Relaxed structures: amorphous SiO2/HfO2 with an oxide layer of 50% Be and 50% W

Each slab has the added oxide between SiO2 below and HfO2 above. Learned potentials melted, quenched and relaxed it. DFT then relaxed only its middle, for up to 12 steps.

A slab (Be4Hf24O112Si24W4), relaxed in r2SCAN:
168
Lattice="10.5 0 0 0 10.5 0 0 0 29" pbc="T T F"
O 6.931 1.698 5.074
O 6.355 4.455 5.304
O 7.755 9.486 5.298
O 8.863 3.273 5.423
O 6.727 7.056 5.573
Si 7.271 3.165 5.718
O 9.401 7.14 5.661
Si 6.895 0.259 5.876
O 0.881 2.665 5.911
O 5.298 10.439 5.878
O 4.234 6.1 5.988
Si 8.002 7.991 5.96
Si 5.842 5.8 6.119
O 1.516 6.285 6.127
O 3.029 1.208 6.496
O 3.01 3.944 6.518
Si 10.006 3.238 6.56
Si 2.876 5.554 6.712
Si 10.464 6.344 6.667
Si 2.219 2.569 6.83
O 10.113 4.796 7.006
Si 4.367 0.51 7.081
O 7.133 3.147 7.331
O 7.339 0.576 7.434
O 8.03 8.326 7.545
O 6.109 5.636 7.706
O 9.803 2.257 7.879
O 5.075 1.674 7.984
O 4.183 9.731 8.043
O 10.271 7.116 8.091
Si 6.678 1.872 8.201
O 2.779 5.827 8.312
O 1.797 2.549 8.41
Si 8.895 7.682 8.749
O 5.83 8.007 8.835
Si 0.381 2.133 9.072
Si 6.257 6.481 9.051
O 7.858 6.54 9.411
Si 4.973 9.235 9.352
O 0.459 0.582 9.565
O 7.003 2.307 9.689
Si 3.461 5.558 9.822
O 5.077 5.863 9.976
O 9.189 8.651 9.998
O 5.97 10.297 10.077
O 10.454 3.073 10.29
O 3.304 4.048 10.405
O 3.91 8.812 10.447
O 1.338 8.756 10.602
O 2.716 6.567 10.867
Si 0.786 10.224 10.869
Si 6.877 2.721 11.246
Si 2.706 8.129 11.248
O 5.547 3.524 11.65
O 8.142 3.642 11.576
Si 9.748 3.688 11.608
Si 8.946 8.746 11.6
O 10.142 5.221 11.749
Si 6.4 10.366 11.66
Si 3.909 3.511 11.853
O 9.896 10.116 11.858
O 1.632 0.506 11.991
O 7.108 1.288 11.993
O 7.451 9.155 11.957
O 3.624 2.01 12.335
O 9.514 7.601 12.532
O 5.16 10.181 12.603
O 2.853 8.713 12.762
O 10.267 2.781 12.86
O 3.199 4.449 12.954
Si 10.152 6.175 13.072
Hf 3.455 0.303 13.335
O 1.226 6.406 13.336
Hf 0.108 0.982 13.374
Si 2.538 5.597 13.935
Be 3.656 8.112 14.013
O 3.723 6.654 14.104
O 9.294 5.602 14.279
O 1.654 0.708 14.578
O 9.28 0.59 14.786
O 5.574 3.718 14.885
O 4.148 9.296 14.861
O 4.201 1.257 15.067
Be 4.433 2.738 15.249
O 1.991 4.914 15.272
Be 8.385 4.95 15.265
O 8.36 3.343 15.576
O 6.84 0.966 15.665
O 7.131 5.648 15.965
W 8.45 1.646 16.07
Hf 5.157 10.345 16.245
W 5.577 4.83 16.335
O 3.791 3.412 16.459
Be 2.802 4.73 16.51
Hf 1.477 0.622 16.589
O 4.172 5.867 16.561
O 10.484 1.908 16.68
O 0.571 9.447 16.851
O 6.743 9.081 17.066
O 3.589 9.447 17.444
O 8.335 1.308 17.839
O 5.033 1.191 17.876
O 5.743 4.102 18.021
O 2.107 4.403 18.023
O 8.859 7.08 18.044
O 2.179 1.774 18.063
O 9.439 4.373 18.07
O 2.032 7.194 18.237
O 5.956 7.006 18.348
Hf 0.144 8.167 18.312
Hf 0.424 3.174 18.428
Hf 3.791 2.974 18.477
W 7.359 8.208 18.541
W 3.085 8.723 19.036
O 9.173 9.329 19.013
O 1.514 9.453 19.391
O 6.875 9.644 19.617
Hf 9.143 5.51 19.711
Hf 2.106 5.702 19.732
Hf 5.529 0.711 19.808
Hf 8.833 0.667 19.772
O 3.91 4.655 19.782
Hf 5.794 5.548 19.811
O 10.399 1.833 19.862
O 7.42 4.58 20.049
O 0.491 4.476 20.068
O 0.249 7.029 20.099
O 3.656 7.226 20.149
O 4.142 9.724 20.059
O 4.082 2.032 20.223
O 7.452 7.143 20.234
O 7.234 1.742 20.259
O 2.079 0.684 21.886
O 5.582 0.685 21.886
O 9.077 0.679 21.883
O 2.073 5.933 21.884
O 5.58 5.936 21.881
O 9.082 5.929 21.882
O 2.08 3.21 22.075
O 5.579 3.211 22.072
O 9.079 3.205 22.078
O 2.079 8.46 22.075
O 5.579 8.462 22.073
O 9.081 8.456 22.075
Hf 0.329 2.091 22.367
Hf 3.829 2.094 22.367
Hf 7.328 2.092 22.368
Hf 0.329 7.34 22.368
Hf 3.828 7.345 22.364
Hf 7.328 7.343 22.363
Hf 2.079 4.677 23.466
Hf 5.579 4.678 23.463
Hf 9.079 4.676 23.466
Hf 2.079 9.927 23.468
Hf 5.58 9.928 23.466
Hf 9.079 9.925 23.466
O 0.327 0.717 23.838
O 3.829 0.719 23.838
O 7.329 0.719 23.842
O 0.326 5.967 23.843
O 3.827 5.969 23.834
O 7.328 5.97 23.834
O 0.33 3.526 23.893
O 3.83 3.528 23.892
O 7.326 3.529 23.893
O 0.33 8.776 23.894
O 3.83 8.777 23.894
O 7.328 8.777 23.89

A slab (Be4Hf24O112Si24W4), relaxed in r2SCAN:
168
Lattice="10.5 0 0 0 10.5 0 0 0 29" pbc="T T F"
O 0.493 5.216 5.029
O 2.573 7.153 5.217
O 10.473 7.84 5.472
O 10.097 2.412 5.633
Si 1.056 6.641 5.655
O 5.292 7.533 5.737
O 3.752 9.564 5.769
O 7.954 8.522 5.883
Si 0.107 3.94 6.021
O 7.368 5.939 6.097
Si 3.743 7.962 6.069
O 5.491 1.182 6.236
Si 6.806 7.455 6.353
Si 9.496 8.738 6.425
O 10.063 10.273 6.359
O 2.925 1.389 6.508
Si 4.159 0.345 6.661
Si 9.605 1.288 6.741
O 1.523 3.655 6.725
O 8.011 1.134 6.769
O 6.892 3.44 6.89
O 9.396 4.462 6.959
Si 7.82 4.749 7.122
Si 6.64 1.864 7.167
O 1.114 6.364 7.247
Si 2.595 2.684 7.399
O 3.295 7.754 7.634
O 3.906 3.559 7.718
O 6.683 7.696 7.964
O 9.544 8.254 7.986
O 10.08 1.79 8.235
O 5.128 5.672 8.186
O 4.412 10.347 8.198
Si 2.109 6.927 8.379
O 7.615 5.301 8.641
O 6.284 1.548 8.732
O 2.072 2.208 8.835
Si 4.027 4.717 8.839
Si 6.416 6.373 8.849
O 2.676 5.576 9.073
Si 0.712 1.328 9.244
Si 10.465 8.667 9.294
O 0.569 10.213 9.282
O 1.342 7.836 9.419
Si 5.25 0.539 9.466
O 4.581 4.413 10.341
O 6.118 6.581 10.414
O 6.101 10.073 10.443
O 4.264 1.383 10.461
O 9.576 8.159 10.534
O 0.197 1.945 10.662
Si 5.172 5.595 11.333
O 2.598 3.144 11.775
Si 3.599 1.804 11.865
O 4.019 6.504 12.002
Si 6.498 9.734 12.004
W 0.796 2.928 12.085
O 0.061 4.453 12.112
Si 9.522 8.676 12.075
O 8.039 9.294 12.133
O 0.332 9.668 12.084
O 2.461 0.679 12.2
O 6.018 4.906 12.467
O 5.436 8.639 12.482
O 2.731 8.583 12.714
Si 1.769 9.853 12.85
O 6.455 0.502 12.993
O 4.598 2.239 13.028
Si 4.146 7.8 12.991
O 9.69 7.708 13.376
O 0.358 2.058 13.548
O 7.135 2.942 13.622
Si 5.997 1.811 13.784
Si 6.752 4.526 13.855
O 7.997 5.47 14.046
Be 8.857 6.643 14.273
O 1.224 10.081 14.374
O 3.993 10.351 14.424
O 4.409 7.39 14.52
Be 0.373 0.915 14.668
O 9.322 0.292 15.033
O 5.67 4.495 15.08
Hf 0.324 8.354 15.337
O 5.67 1.693 15.392
O 1.906 7.362 15.456
O 9.304 7.016 15.712
W 4.514 0.102 16.042
O 0.608 1.651 16.046
O 5.877 9.447 16.129
O 3.438 1.897 16.438
Hf 3.68 7.351 16.351
Hf 4.675 3.61 16.517
W 9.271 1.071 16.655
O 8.36 2.587 16.687
O 3.547 5.348 16.791
O 3.183 9.524 16.866
O 0.264 9.033 17.131
O 0.326 6.058 17.365
O 7.612 7.55 17.464
O 8.118 0.043 17.587
W 9.062 6.439 17.639
Hf 1.796 2.072 17.681
O 6.002 3.646 17.995
O 5.058 7.735 17.989
O 5.321 0.331 18.097
Be 7.605 3.281 18.054
O 0.655 3.651 18.144
O 10.454 0.876 18.195
O 8.491 4.761 18.204
O 2.454 7.372 18.322
Hf 6.625 9.147 18.256
O 3.233 3.475 18.447
Hf 1.914 5.316 18.472
Hf 1.646 9.268 18.605
O 2.487 0.686 18.906
O 9.404 7.122 19.227
O 8.299 2.415 19.33
Hf 9.867 3.828 19.726
Hf 4.778 4.078 19.745
Hf 4.313 0.352 19.796
Hf 9.243 0.613 19.82
Hf 4.198 7.393 19.77
O 8.228 9.357 19.831
O 3.308 5.565 19.91
O 3.12 9.108 20.046
O 0.63 5.372 20.131
O 5.629 9.199 20.142
O 0.246 9.299 20.143
O 5.755 5.777 20.221
Be 9.391 8.296 20.238
O 0.261 2.158 20.312
O 5.266 2.171 20.271
O 4.451 0.485 21.866
O 9.702 0.482 21.862
O 4.452 3.989 21.869
O 9.703 3.984 21.858
O 4.451 7.485 21.869
O 9.7 7.483 21.859
O 1.731 0.482 22.066
O 6.981 0.481 22.053
O 1.733 3.981 22.063
O 6.982 3.982 22.054
O 1.732 7.484 22.064
O 6.978 7.48 22.061
Hf 0.619 2.231 22.348
Hf 5.866 2.231 22.344
Hf 0.619 5.732 22.344
Hf 0.618 9.231 22.347
Hf 5.866 9.232 22.346
Hf 5.864 5.729 22.352
Hf 8.452 0.479 23.445
Hf 8.454 3.979 23.443
Hf 8.455 7.478 23.445
Hf 3.205 0.482 23.454
Hf 3.204 3.982 23.455
Hf 3.204 7.482 23.456
O 4.502 2.235 23.82
O 9.75 2.234 23.818
O 4.501 5.732 23.83
O 9.75 5.729 23.816
O 4.503 9.234 23.825
O 9.751 9.228 23.819
O 2.059 2.232 23.88
O 7.308 2.229 23.867
O 2.058 5.732 23.875
O 7.309 5.728 23.873
O 2.06 9.232 23.879
O 7.31 9.233 23.868

A slab (Be4Hf24O112Si24W4), relaxed in r2SCAN:
168
Lattice="10.5 0 0 0 10.5 0 0 0 29" pbc="T T F"
O 1.396 0.926 5.139
O 4.021 1.155 5.181
O 2.792 8.955 5.186
O 6.609 2.054 5.335
O 0.823 3.657 5.445
Si 2.76 0.124 5.6
O 9.337 1.757 5.587
O 4.261 6.503 5.636
O 4.731 3.863 5.71
Si 0.438 2.083 5.83
Si 5.057 2.26 5.867
O 1.676 6.366 6.034
Si 2.963 7.455 6.017
O 9.622 5.495 6.246
Si 7.914 2.068 6.34
Si 0.707 5.04 6.383
Si 5.08 5.308 6.435
O 6.716 5.609 6.447
O 8.079 3.522 7.044
Si 8.201 5.135 7.016
O 2.84 0.066 7.219
O 0.707 1.94 7.412
O 7.493 1.018 7.531
O 5.08 1.998 7.48
O 3.342 8.028 7.494
O 5.368 9.921 7.794
O 1.086 4.467 7.896
O 4.499 5.243 7.964
Si 3.788 9.513 7.987
Si 6.01 0.874 8.21
O 8.447 5.785 8.473
Si 0.792 3.009 8.614
O 9.761 2.897 9.152
O 3.322 9.854 9.469
Si 4.571 5.035 9.595
O 5.853 1.018 9.784
O 1.738 2.599 9.854
O 4.901 3.452 9.886
O 8.858 0.376 10.016
Si 8.87 6.368 9.958
O 8.708 8.024 9.973
Si 9.007 1.994 10.248
O 3.225 5.705 10.229
O 5.31 8.259 10.182
O 7.591 2.763 10.385
Si 5.983 2.436 10.538
O 5.753 5.694 10.475
O 10.357 5.928 10.549
Si 8.565 9.452 10.799
Si 2.701 9.632 10.907
O 2.088 8.132 10.96
O 1.575 0.27 11.173
Si 1.3 1.854 11.236
O 8.084 5.634 11.18
Si 2.833 6.744 11.443
O 10.152 2.148 11.49
O 7.093 9.568 11.461
W 5.46 8.619 11.825
Si 6.615 5.736 11.851
O 3.958 9.786 11.946
O 9.662 9.451 12.003
O 5.747 2.23 12.097
Si 0.12 5.816 12.179
O 4.113 7.216 12.303
O 1.728 5.988 12.356
O 2.099 2.506 12.462
O 6.553 7.207 12.537
O 9.835 7.025 12.948
O 6.349 4.575 12.959
Be 9.688 2.963 13.086
O 10.367 4.496 13.138
O 8.197 2.718 13.222
Si 6.632 2.97 13.256
Si 9.686 8.561 13.348
O 5.853 9.959 13.714
O 0.13 1.859 14.012
Si 1.72 2.386 14.045
O 8.472 9.066 14.305
O 0.387 9.101 14.379
Be 0.914 4.902 14.529
O 5.965 2.182 14.553
O 2.749 1.243 14.682
O 1.811 3.737 14.849
W 6.202 0.375 15.138
Hf 9.779 0.306 15.176
O 0.928 6.203 15.318
O 7.956 0.921 15.452
Be 8.139 8.563 15.835
O 8.909 7.13 16.119
Hf 0.415 7.812 16.14
O 4.72 0.418 16.217
O 0.842 0.937 16.34
O 6.659 9.256 16.275
W 2.64 0.758 16.485
O 9.183 4.251 16.691
Be 8.652 5.748 16.734
O 2.226 9.359 16.685
O 9.382 9.457 16.687
O 2.799 2.346 17.313
O 3.445 5.226 18.206
O 8.014 5.661 18.157
O 0.61 7.814 18.16
Hf 5.65 9.515 18.216
O 3.605 0.168 18.304
O 0.132 2.754 18.307
O 7.395 0.23 18.4
O 7.547 3.018 18.361
O 0.369 5.2 18.415
W 9.082 3.912 18.506
Hf 1.974 3.969 18.523
O 4.181 8.124 18.721
O 0.372 10.32 18.725
O 7.03 8.209 18.843
Hf 2.178 9.124 18.831
Hf 8.992 9.356 18.762
Hf 3.792 6.366 19.757
Hf 0.321 1.391 19.934
Hf 7.265 1.566 19.904
O 2.164 2.471 19.919
Hf 7.476 6.531 19.862
Hf 0.402 6.55 19.875
Hf 3.894 1.354 19.993
O 5.474 2.485 19.968
O 9.229 7.742 20.014
O 9.107 2.543 20.153
O 2.115 7.631 20.177
O 5.521 10.39 20.202
O 9.076 5.105 20.272
O 5.651 5.715 20.256
O 9.022 0.03 20.401
O 2.076 5.106 20.355
O 2.197 10.428 20.435
O 0.35 1.096 22.01
O 3.86 1.096 22.012
O 7.349 1.097 22.013
O 0.354 6.348 22.01
O 3.858 6.345 22.011
O 7.352 6.347 22.011
O 0.354 3.816 22.199
O 3.856 3.815 22.201
O 7.358 3.817 22.203
O 0.35 9.068 22.213
O 3.854 9.067 22.21
O 7.348 9.066 22.212
Hf 2.106 4.931 22.488
Hf 5.606 4.933 22.488
Hf 9.106 4.931 22.489
Hf 2.102 10.178 22.494
Hf 5.602 10.183 22.499
Hf 9.098 10.18 22.497
Hf 0.352 2.344 23.593
Hf 3.854 2.344 23.595
Hf 7.354 2.345 23.597
Hf 0.351 7.59 23.599
Hf 3.852 7.591 23.599
Hf 7.349 7.591 23.601
O 2.102 1.045 23.966
O 5.603 1.048 23.976
O 9.099 1.045 23.969
O 2.103 3.486 24.013
O 5.605 3.491 24.014
O 9.107 3.489 24.019
O 2.102 6.291 23.966
O 5.603 6.293 23.97
O 9.102 6.293 23.968
O 2.102 8.734 24.022
O 5.599 8.738 24.028
O 9.098 8.735 24.024

A slab (Be4Hf24O112Si24W4), relaxed in r2SCAN:
168
Lattice="10.5 0 0 0 10.5 0 0 0 29" pbc="T T F"
O 1.267 0.123 5.191
O 0.49 7.967 5.296
O 6.557 0.323 5.386
O 2.345 2.781 5.363
O 9.202 10.196 5.432
O 3.813 0.568 5.503
O 9.549 5.747 5.684
Si 2.338 1.19 5.821
O 1.743 5.409 5.849
O 5.148 8.707 5.792
Si 0.176 9.542 5.763
O 7.135 4.186 6.009
Si 5.132 10.328 6.049
O 4.388 4.452 6.077
Si 0.481 6.482 6.082
O 7.004 6.656 6.105
Si 2.765 4.144 6.218
Si 7.849 10.387 6.317
Si 8.097 5.47 6.385
Si 6.256 7.944 6.724
Si 5.749 4.013 6.9
O 7.51 8.94 6.987
O 1.971 1.234 7.404
O 0.181 9.492 7.378
O 5.652 2.505 7.454
O 7.8 0.941 7.578
O 5.297 0.058 7.674
O 0.517 6.892 7.656
O 2.685 3.723 7.789
O 8.501 5.274 7.96
O 5.387 7.601 8.054
Si 6.307 1.23 8.226
O 5.978 4.854 8.29
Si 0.326 8.301 8.446
Si 2.272 2.344 8.534
Si 5.36 6.212 8.895
O 9.428 7.653 9.19
Si 9.137 6.038 9.291
O 3.41 1.666 9.433
O 0.914 2.699 9.386
O 1.239 8.855 9.632
O 6.547 1.34 9.785
O 10.442 5.178 9.767
O 8.765 3.254 10.005
O 4.368 6.234 10.068
Si 10.374 3.602 10.245
O 7.915 5.717 10.364
O 6.1 3.925 10.897
Si 7.709 4.157 10.901
Si 3.552 1.101 10.983
O 4.847 0.086 11.122
O 2.185 0.273 11.22
Si 1.37 9.359 11.213
Si 6.378 0.66 11.264
Be 4.729 6.999 11.357
O 6.013 7.771 11.453
O 7.703 10.282 11.563
O 3.896 2.566 11.655
O 0.146 3.47 11.834
O 10.366 9.71 11.794
O 2.154 8.208 11.967
Si 5.336 3.121 12.127
O 6.289 1.822 12.397
O 8.124 3.841 12.415
Si 8.908 9.62 12.482
O 8.495 8.025 12.581
O 4.111 6.482 12.685
Si 6.878 7.812 12.787
Be 2.688 7.268 12.989
Si 9.603 3.601 13.117
O 5.19 4.125 13.385
O 3.627 0.87 13.515
O 6.727 6.285 13.536
Si 5.121 5.695 13.757
O 9.724 5.007 13.884
O 6.5 8.885 13.907
O 9.656 2.32 14.049
O 8.819 10.264 14.002
O 2.197 6.988 14.406
O 3.952 8.835 14.663
Be 9.215 1.12 14.789
W 4.038 0.088 14.982
Hf 8.434 5.975 15.011
O 4.698 6.13 15.198
Be 3.689 7.302 15.21
O 5.757 0.453 15.423
O 10.142 6.902 15.447
O 0.892 9.363 15.405
Hf 7.359 9.7 15.546
W 1.155 7.736 15.846
O 8.58 0.774 16.246
O 8.035 4.553 16.18
O 7.867 7.841 16.154
O 3.011 0.831 16.265
O 2.998 7.598 16.542
O 0.879 7.655 17.733
O 1.704 5.204 17.757
O 6.995 9.919 17.755
O 4.292 2.964 17.944
O 9.413 6.063 17.949
O 7.098 2.387 18.038
O 9.507 2.455 17.959
O 4.346 9.673 17.991
O 6.931 6.096 18.149
O 9.356 9.654 18.124
W 8.448 0.905 18.246
O 1.898 2.678 18.161
Hf 8.292 4.35 18.168
Hf 8.307 7.731 18.236
Hf 3.106 0.928 18.324
O 3.994 5.973 18.295
O 1.881 9.818 18.271
Hf 3.096 8.111 18.41
W 3.089 4.321 18.529
Hf 0.449 6.139 19.326
Hf 5.735 2.67 19.528
Hf 0.386 9.471 19.545
Hf 5.771 9.668 19.452
Hf 0.452 2.577 19.555
O 9.901 4.334 19.608
Hf 5.615 6.128 19.598
O 9.792 0.843 19.694
O 4.66 0.961 19.704
O 9.76 7.765 19.789
O 4.634 7.927 19.774
O 7.278 0.775 19.886
O 7.091 4.291 19.931
O 7.113 8.005 19.891
O 1.858 0.985 20.05
O 4.504 4.317 19.973
O 1.95 4.396 20.04
O 1.842 7.778 20.023
O 0.741 2.619 21.649
O 5.985 6.119 21.639
O 5.987 9.614 21.647
O 5.987 2.625 21.654
O 0.733 6.123 21.652
O 0.734 9.613 21.654
O 3.265 2.617 21.848
O 8.514 2.621 21.842
O 3.259 6.119 21.841
O 3.262 9.617 21.842
O 8.512 6.121 21.851
O 8.513 9.622 21.855
Hf 2.15 0.867 22.133
Hf 7.401 0.871 22.138
Hf 2.149 4.368 22.132
Hf 7.398 4.372 22.132
Hf 2.144 7.868 22.136
Hf 7.4 7.87 22.133
Hf 4.733 2.618 23.237
Hf 9.985 2.621 23.231
Hf 4.735 6.118 23.224
Hf 9.983 6.12 23.24
Hf 4.733 9.616 23.23
Hf 9.985 9.62 23.241
O 0.778 0.87 23.604
O 6.027 0.868 23.605
O 0.778 4.372 23.604
O 6.027 4.375 23.605
O 0.777 7.871 23.614
O 6.026 7.865 23.6
O 3.587 0.866 23.66
O 8.838 0.877 23.666
O 3.587 4.37 23.658
O 8.836 4.369 23.661
O 3.586 7.868 23.657
O 8.835 7.871 23.666

A slab (Be4Hf24O112Si24W4), relaxed in r2SCAN:
168
Lattice="10.5 0 0 0 10.5 0 0 0 30" pbc="T T F"
O 7.506 3.908 5.483
O 5.923 6.235 5.673
O 10.264 2.8 5.761
Si 6.281 4.722 6.245
Si 8.931 3.667 6.27
O 4.933 3.802 6.317
O 3.517 6.931 6.302
O 5.306 8.948 6.315
O 1.143 0.468 6.391
O 2.437 2.69 6.397
Si 5.055 7.336 6.539
O 4.754 1.205 6.609
O 9.44 5.187 6.58
Si 0.943 2.064 6.676
O 1.452 8.335 6.797
Si 3.985 2.627 6.946
O 1.377 5.684 7.122
Si 2.263 7.018 7.305
Si 4.836 10.209 7.274
Si 1.723 9.815 7.376
O 8.547 2.899 7.652
O 6.855 5.044 7.734
O 3.308 9.922 7.701
Si 10.419 5.594 7.801
O 5.298 7.05 8.126
O 0.447 2.175 8.246
O 3.798 2.827 8.55
O 10.167 6.987 8.577
O 5.816 10.239 8.579
Si 6.586 6.3 8.718
Si 9.658 3 8.831
O 7.691 7.498 8.783
O 1.031 9.946 8.798
O 2.628 7.058 8.886
O 10.247 4.505 8.983
O 6.156 2.129 9.744
Si 9.055 7.532 9.672
Si 4.561 2.514 9.924
Si 5.779 0.521 9.994
O 6.407 5.55 10.121
O 9.037 2.456 10.189
O 9.682 8.927 10.191
Si 0.683 9.587 10.318
O 4.231 0.967 10.436
Si 2.591 7.088 10.513
O 4.231 3.764 10.851
O 2.108 5.56 10.942
O 1.644 8.375 10.902
O 8.573 6.669 11.007
O 6.61 10.197 11.082
O 0.821 0.499 11.183
Si 7.335 5.662 11.438
O 3.992 7.247 11.383
Si 8.671 2.769 11.739
Si 2.958 4.355 11.665
O 2.036 3.019 11.861
O 8.015 4.253 11.892
Si 0.985 1.803 12.176
Si 7.462 0.039 12.45
O 7.704 1.653 12.361
O 10.106 2.597 12.481
O 6.25 6.225 12.525
O 8.801 9.661 12.525
Si 4.635 6.491 12.706
O 3.754 5.106 12.893
O 9.982 7.016 13.219
Be 8.935 8.3 13.198
O 1.488 1.166 13.596
O 6.555 10.235 13.78
O 4.423 7.359 14.085
O 1.333 5.069 14.424
O 8.006 8.091 14.38
W 10.261 5.887 14.571
O 9.079 4.606 14.865
O 3.658 0.129 15.136
W 1.979 0.364 15.171
O 1.203 9.186 15.311
W 7.301 9.488 15.391
O 5.791 5.791 15.605
Si 4.546 6.799 15.625
O 8.518 0.187 15.782
Be 2.161 4.87 15.809
O 0.016 6.915 16.02
O 3.213 5.942 16.075
O 7.17 2.882 16.207
Be 8.628 3.655 16.206
O 1.637 1.395 16.537
O 6.032 10.278 16.553
Si 0.795 8.28 16.655
O 7.456 8.214 16.758
O 9.643 2.619 16.884
O 1.532 4.014 16.884
O 4.547 7.792 16.938
Hf 6.261 4.523 16.991
O 8.278 4.819 17.266
Hf 7.412 1.268 17.505
Be 3.091 6.793 17.506
O 2.036 7.852 17.481
O 10.214 9.068 17.461
O 4.666 3.61 17.639
W 0.618 2.808 17.969
Hf 8.552 8.47 18.397
Hf 4.967 9.333 18.449
O 8.59 0.1 18.572
O 6.007 0.597 18.835
O 0.376 1.234 18.818
O 3.085 5.931 18.815
O 3.383 10.414 18.843
O 6.348 5.431 18.934
O 9.315 6.615 18.926
O 7.438 2.783 19.146
O 10.266 3.878 19.144
O 2.337 2.82 19.233
Hf 8.38 4.679 19.229
Hf 3.869 4.129 19.304
O 6.726 8.348 19.352
O 4.447 8.022 20.01
Hf 9.812 0.259 20.29
O 1.315 8.157 20.345
O 9.325 8.844 20.33
Hf 2.977 1.123 20.353
O 4.623 2.734 20.504
Hf 6.142 6.779 20.473
Hf 6.273 1.564 20.585
Hf 2.805 6.973 20.578
Hf 10.23 7.054 20.668
O 4.541 5.563 21.002
O 8.061 5.739 20.997
O 4.717 0.289 21.109
O 1.22 0.38 21.076
O 8.058 0.663 21.116
O 1.185 5.671 21.056
O 2.881 1.609 22.711
O 6.382 1.613 22.711
O 9.883 1.608 22.712
O 2.88 6.857 22.695
O 6.378 6.861 22.694
O 9.884 6.857 22.698
O 2.881 4.327 22.896
O 6.383 4.332 22.898
O 9.885 4.327 22.894
O 2.881 9.582 22.902
O 6.383 9.586 22.906
O 9.881 9.582 22.902
Hf 1.131 0.196 23.194
Hf 4.631 0.196 23.193
Hf 8.133 0.198 23.195
Hf 1.134 5.444 23.177
Hf 4.631 5.443 23.176
Hf 8.135 5.444 23.174
Hf 2.882 2.859 24.293
Hf 6.383 2.861 24.293
Hf 9.884 2.862 24.293
Hf 2.88 8.103 24.284
Hf 6.381 8.104 24.284
Hf 9.881 8.105 24.285
O 8.13 6.809 24.648
O 1.135 1.562 24.67
O 4.633 1.562 24.669
O 8.133 1.564 24.67
O 1.132 4.006 24.712
O 4.631 4.005 24.709
O 8.135 4.006 24.708
O 1.135 6.808 24.654
O 4.63 6.807 24.652
O 1.129 9.249 24.715
O 4.63 9.248 24.713
O 8.132 9.25 24.717
